Relaxed structures from a DFT study of gaseous WF3; name: tungsten trifluoride

They can include metastable forms and fragments. An ion may have rearranged or come apart. Learned potentials proposed many of the starting structures.

The neutral form of WF3 (3 F and 1 W atoms, quartet), relaxed in ωB97X-D3(BJ):
4
pbc="F F F"
W 0 0 0
F 0.904 -1.096 -1.221
F 0.012 1.86 -0.224
F -0.916 -0.764 1.445

The cation of WF3 (3 F and 1 W atoms, charge +1, singlet), relaxed in ωB97X-D3(BJ):
4
pbc="F F F"
W 0.015 0.024 -0.018
F 0.899 -1.082 -1.09
F 0.101 1.794 -0.115
F -1.015 -0.735 1.222

The anion of WF3 (3 F and 1 W atoms, charge -1, triplet), relaxed in ωB97X-D3(BJ):
4
pbc="F F F"
W -0.001 0 -0.001
F 0.746 -1.133 -1.341
F 0.102 1.896 -0.185
F -0.848 -0.763 1.528
